Relaxed surfaces of Cr2MnC2 (Pnma)

Miller indices refer to the conventional cell with roughly a = 5.6 Å, b = 2.8 Å, c = 11.5 Å. A slab's termination, or an adsorbate's site, needn't be the most stable one. Unless it was free, the lattice is the bulk crystal's, which may come from another functional.

A (001) slab (8 C, 8 Cr and 4 Mn atoms), relaxed in RPBE with the first 10 atoms held:
20
Lattice="2.7713 0 0 0 5.5046 0 0 0 24.4854" pbc="T T F"
C 0.693 0.426 6.15
Cr 2.078 4.571 6.309
Cr 2.078 1.709 6.698
C 0.693 3.199 6.899
Cr 0.693 0.08 8.234
Mn 2.078 3.475 8.493
C 2.078 1.456 8.726
C 0.693 4.048 9.84
Mn 0.693 2.017 10.066
Cr 2.078 5.41 10.374
C 2.078 2.218 11.614
Cr 0.693 3.764 11.859
Cr 0.693 1.02 12.413
C 2.078 4.96 12.682
Cr 2.078 2.665 13.897
Mn 0.693 4.783 14.208
C 0.693 1.27 14.491
C 2.078 4.258 15.582
Mn 2.078 0.749 15.736
Cr 0.693 2.878 15.941

A (001) slab (8 C, 8 Cr and 4 Mn atoms), relaxed in RPBE with the first 10 atoms held:
20
Lattice="2.7713 0 0 0 5.5046 0 0 0 24.4854" pbc="T T F"
Cr 0.693 2.868 6.04
Mn 2.078 0.738 6.245
C 2.078 4.249 6.403
C 0.693 1.26 7.49
Mn 0.693 4.773 7.774
Cr 2.078 2.656 8.083
C 2.078 4.956 9.309
Cr 0.693 1.011 9.56
Cr 0.693 3.764 10.123
C 2.078 2.204 10.374
Cr 2.078 5.413 11.567
Mn 0.693 2.022 11.923
C 0.693 4.057 12.151
C 2.078 1.492 13.279
Mn 2.078 3.5 13.49
Cr 0.693 0.103 13.744
C 0.693 3.227 15.094
Cr 2.078 1.739 15.293
Cr 2.078 4.599 15.672
C 0.693 0.453 15.829

A (001) slab with H added as an adsorbate (24 C, 24 Cr, 1 H and 12 Mn atoms), relaxed in RPBE with the first 30 atoms held:
61
Lattice="2.7713 5.5046 0 -5.5425 5.5046 0 0 0 24.4854" pbc="T T F"
C -4.85 5.931 6.15
C -2.078 5.931 6.15
C 0.693 5.931 6.15
Cr -3.464 4.571 6.309
Cr -0.693 4.571 6.309
Cr 2.078 4.571 6.309
Cr -0.693 1.709 6.698
Cr -3.464 7.214 6.698
Cr -0.693 7.214 6.698
C -2.078 3.199 6.899
C 0.693 3.199 6.899
C -2.078 8.703 6.899
Cr -4.85 5.585 8.234
Cr -2.078 5.585 8.234
Cr 0.693 5.585 8.234
Mn -3.464 3.475 8.493
Mn -0.693 3.475 8.493
Mn -3.464 8.98 8.493
C -0.693 1.456 8.726
C -3.464 6.961 8.726
C -0.693 6.961 8.726
C -2.078 4.048 9.84
C 0.693 4.048 9.84
C -2.078 9.553 9.84
Mn 0.693 2.017 10.066
Mn -2.078 7.522 10.066
Mn 0.693 7.522 10.066
Cr -3.464 5.41 10.374
Cr -0.693 5.41 10.374
Cr 2.078 5.41 10.374
C -0.692 2.219 11.614
C -3.464 7.724 11.612
C -0.693 7.724 11.613
Cr -2.079 3.764 11.86
Cr 0.693 3.764 11.86
Cr -2.078 9.269 11.86
Cr -4.848 6.531 12.417
Cr -2.08 6.531 12.417
Cr 0.692 6.528 12.413
C -3.463 4.962 12.681
C -0.694 4.966 12.678
C 2.08 4.964 12.676
Cr -0.691 2.671 13.896
Cr -3.464 8.159 13.892
Cr -0.695 8.181 13.9
Mn -2.069 4.792 14.205
Mn 0.695 4.787 14.205
Mn -2.09 10.296 14.206
C -4.85 6.78 14.506
C -2.077 6.779 14.507
C 0.691 6.78 14.476
C -3.469 4.237 15.56
C -0.683 4.256 15.579
C 2.073 4.293 15.582
Mn -0.713 0.76 15.732
Mn -0.672 6.253 15.732
Mn -3.464 6.225 15.761
Cr -2.075 2.882 15.943
Cr -2.102 8.403 15.948
Cr 0.712 2.899 15.953
H -3.465 7.471 16.962

A (001) slab with H added as an adsorbate (24 C, 24 Cr, 1 H and 12 Mn atoms), relaxed in RPBE with the first 30 atoms held:
61
Lattice="2.7713 5.5046 0 -5.5425 5.5046 0 0 0 24.4854" pbc="T T F"
C -4.85 5.931 6.15
C -2.078 5.931 6.15
C 0.693 5.931 6.15
Cr -3.464 4.571 6.309
Cr -0.693 4.571 6.309
Cr 2.078 4.571 6.309
Cr -0.693 1.709 6.698
Cr -3.464 7.214 6.698
Cr -0.693 7.214 6.698
C -2.078 3.199 6.899
C 0.693 3.199 6.899
C -2.078 8.703 6.899
Cr -4.85 5.585 8.234
Cr -2.078 5.585 8.234
Cr 0.693 5.585 8.234
Mn -3.464 3.475 8.493
Mn -0.693 3.475 8.493
Mn -3.464 8.98 8.493
C -0.693 1.456 8.726
C -3.464 6.961 8.726
C -0.693 6.961 8.726
C -2.078 4.048 9.84
C 0.693 4.048 9.84
C -2.078 9.553 9.84
Mn 0.693 2.017 10.066
Mn -2.078 7.522 10.066
Mn 0.693 7.522 10.066
Cr -3.464 5.41 10.374
Cr -0.693 5.41 10.374
Cr 2.078 5.41 10.374
C -0.692 2.215 11.614
C -3.466 7.722 11.612
C -0.691 7.723 11.615
Cr -2.079 3.762 11.855
Cr 0.695 3.765 11.864
Cr -2.08 9.272 11.864
Cr -4.85 6.525 12.42
Cr -2.079 6.529 12.407
Cr 0.693 6.526 12.416
C -3.464 4.962 12.68
C -0.694 4.962 12.677
C 2.079 4.957 12.698
Cr -0.693 2.665 13.902
Cr -3.465 8.172 13.894
Cr -0.693 8.168 13.897
Mn -2.079 4.777 14.188
Mn 0.682 4.8 14.221
Mn -2.067 10.301 14.23
C -2.08 6.766 14.447
C -4.842 6.779 14.503
C 0.687 6.781 14.5
C -3.464 4.246 15.578
C -0.693 4.244 15.568
C 2.08 4.275 15.6
Mn -0.695 0.757 15.746
Mn -0.726 6.245 15.747
Mn -3.428 6.245 15.751
Cr -2.077 2.886 15.942
Cr 0.699 2.882 15.932
Cr -2.086 8.384 15.936
H -2.076 6.844 16.928

A (001) slab with H added as an adsorbate (24 C, 24 Cr, 1 H and 12 Mn atoms), relaxed in RPBE with the first 30 atoms held:
61
Lattice="2.7713 5.5046 0 -5.5425 5.5046 0 0 0 24.4854" pbc="T T F"
Cr -2.078 2.868 6.04
Cr 0.693 2.868 6.04
Cr -2.078 8.373 6.04
Mn -0.693 0.738 6.245
Mn -3.464 6.243 6.245
Mn -0.693 6.243 6.245
C -3.464 4.249 6.403
C -0.693 4.249 6.403
C 2.078 4.249 6.403
C -4.85 6.765 7.49
C -2.078 6.765 7.49
C 0.693 6.765 7.49
Mn -2.078 4.773 7.774
Mn 0.693 4.773 7.774
Mn -2.078 10.277 7.774
Cr -0.693 2.656 8.083
Cr -3.464 8.161 8.083
Cr -0.693 8.161 8.083
C -3.464 4.956 9.309
C -0.693 4.956 9.309
C 2.078 4.956 9.309
Cr -4.85 6.516 9.56
Cr -2.078 6.516 9.56
Cr 0.693 6.516 9.56
Cr -2.078 3.764 10.123
Cr 0.693 3.764 10.123
Cr -2.078 9.268 10.123
C -0.693 2.204 10.374
C -3.464 7.709 10.374
C -0.693 7.709 10.374
Cr -3.461 5.415 11.557
Cr -0.692 5.425 11.56
Cr 2.074 5.416 11.567
Mn 0.693 2.017 11.922
Mn -2.087 7.524 11.918
Mn 0.701 7.545 11.941
C -2.072 4.061 12.175
C 0.688 4.07 12.15
C -2.079 9.568 12.151
C -0.692 1.547 13.321
C -3.465 6.983 13.275
C -0.694 7.022 13.3
Mn -3.507 3.513 13.446
Mn -0.639 3.525 13.459
Mn -3.469 9.016 13.482
Cr -4.873 5.612 13.744
Cr -2.078 5.583 13.739
Cr 0.716 5.665 13.762
C -2.048 8.741 15.027
C 0.665 3.216 15.057
Cr -3.471 7.236 15.276
Cr -0.69 1.749 15.387
Cr -0.699 7.26 15.353
Cr -3.445 4.524 15.694
Cr -0.72 4.51 15.699
Cr 2.071 4.57 15.656
C -2.062 5.963 15.737
C -4.844 5.946 15.837
C 0.672 5.895 15.827
C -2.091 3.096 16.358
H -2.1 2.937 17.459
